Relaxed structures: Zn0.4375Cd0.5625Te/MgTe on Zn0.1875Cd0.8125Te(001)

Each layer is strained to the substrate's lattice, and an alloy is one quasirandom cell.

Bulk Zn0.4375Cd0.5625Te, strained in its (001) plane (9 Cd, 16 Te and 7 Zn atoms), relaxed in r2SCAN+rVV10:
32
Lattice="9.1146 0 0 0 9.1146 0 0 0 12.368" pbc="T T T"
Zn 0.035 0.036 0.709
Cd 4.52 0.039 0.725
Zn 0.033 4.521 0.719
Cd 4.515 4.51 0.724
Te 6.942 0.001 2.168
Te 6.944 4.558 2.195
Te 2.17 0.107 2.283
Te 2.158 4.443 2.313
Zn 2.208 2.256 3.829
Cd 6.886 2.265 3.844
Cd 2.224 6.847 3.828
Cd 6.9 6.852 3.838
Te 4.436 2.276 5.281
Te 0.109 2.173 5.442
Te 4.56 6.836 5.41
Te 0.006 6.946 5.564
Zn 0.041 0.042 7.03
Cd 4.514 0.044 7.019
Cd 0.041 4.521 7.005
Cd 4.506 4.512 7.009
Te 6.945 0.117 8.505
Te 2.168 0.002 8.628
Te 6.843 4.449 8.592
Te 2.262 4.56 8.718
Zn 2.231 2.258 10.084
Zn 6.912 2.259 10.069
Zn 2.217 6.861 10.094
Cd 6.902 6.864 10.074
Te 4.572 2.263 11.387
Te 4.453 6.843 11.504
Te 0.01 2.279 11.592
Te 0.112 6.836 11.705

A superlattice of the two layers (14 Cd, 24 Mg, 48 Te and 10 Zn atoms), relaxed in r2SCAN:
96
Lattice="9.1146 0 0 0 9.1146 0 0 0 37.9278" pbc="T T T"
Zn 0.024 0.022 0.663
Cd 4.53 0.018 0.667
Zn 0.022 4.533 0.685
Cd 4.528 4.535 0.722
Te 6.94 0.001 2.146
Te 2.172 0.089 2.229
Te 6.954 4.556 2.198
Te 2.152 4.458 2.281
Zn 2.203 2.249 3.782
Cd 6.883 2.257 3.832
Cd 2.221 6.852 3.815
Cd 6.902 6.858 3.827
Te 4.423 2.272 5.26
Te 0.115 2.168 5.422
Te 4.557 6.834 5.399
Te 0.007 6.948 5.558
Zn 0.041 0.043 7.026
Cd 4.506 0.043 7.006
Cd 0.04 4.516 6.995
Cd 4.499 4.506 6.997
Te 6.941 0.114 8.495
Te 2.165 0.002 8.625
Te 6.839 4.446 8.587
Te 2.258 4.559 8.718
Zn 2.232 2.256 10.086
Zn 6.912 2.253 10.062
Zn 2.207 6.862 10.098
Cd 6.898 6.863 10.073
Te 4.571 2.247 11.385
Te 4.445 6.856 11.506
Te 0.008 2.273 11.597
Te 0.105 6.839 11.717
Zn 0.035 0.038 13.102
Cd 4.514 0.041 13.12
Zn 0.034 4.517 13.095
Cd 4.512 4.507 13.065
Te 6.929 4.551 14.548
Te 6.941 0.006 14.571
Te 2.166 0.117 14.696
Te 2.177 4.435 14.675
Zn 2.228 2.28 16.242
Cd 6.865 2.285 16.232
Cd 2.24 6.827 16.203
Cd 6.879 6.829 16.208
Te 4.448 2.28 17.735
Te 0.094 2.286 17.831
Te 4.559 6.835 17.823
Te 0.002 6.832 17.92
Mg 4.538 0.023 19.386
Mg 4.538 4.534 19.388
Mg 0.016 0.026 19.454
Mg 0.017 4.536 19.46
Te 2.297 0.006 21.044
Te 6.815 0.021 21.002
Te 6.814 4.538 21.004
Te 2.298 4.554 21.046
Mg 2.288 2.28 22.648
Mg 6.828 2.28 22.634
Mg 2.287 6.838 22.637
Mg 6.828 6.838 22.596
Te 4.562 2.281 24.249
Te 9.111 2.281 24.233
Te 4.569 6.837 24.23
Te 9.104 6.837 24.216
Mg 4.562 4.564 25.841
Mg 9.113 4.563 25.834
Mg 4.562 9.112 25.838
Mg 9.113 9.112 25.832
Te 2.281 0.001 27.436
Te 6.837 0.001 27.441
Te 2.281 4.56 27.439
Te 6.838 4.559 27.444
Mg 2.288 2.279 29.046
Mg 6.831 2.279 29.046
Mg 2.288 6.839 29.044
Mg 6.831 6.839 29.044
Te 0.001 2.277 30.637
Te 0.002 6.84 30.63
Te 4.561 2.278 30.667
Te 4.56 6.839 30.661
Mg 9.114 4.562 32.227
Mg 9.113 9.112 32.237
Mg 4.565 4.562 32.273
Mg 4.565 9.112 32.28
Te 2.258 4.564 33.843
Te 6.864 4.572 33.862
Te 2.26 9.108 33.855
Te 6.862 9.1 33.874
Mg 2.23 2.284 35.438
Mg 6.891 2.284 35.448
Mg 2.233 6.831 35.462
Mg 6.896 6.831 35.502
Te 4.556 2.293 36.938
Te 4.544 6.818 36.986
Te 0.008 2.284 37.13
Te 0.03 6.829 37.18
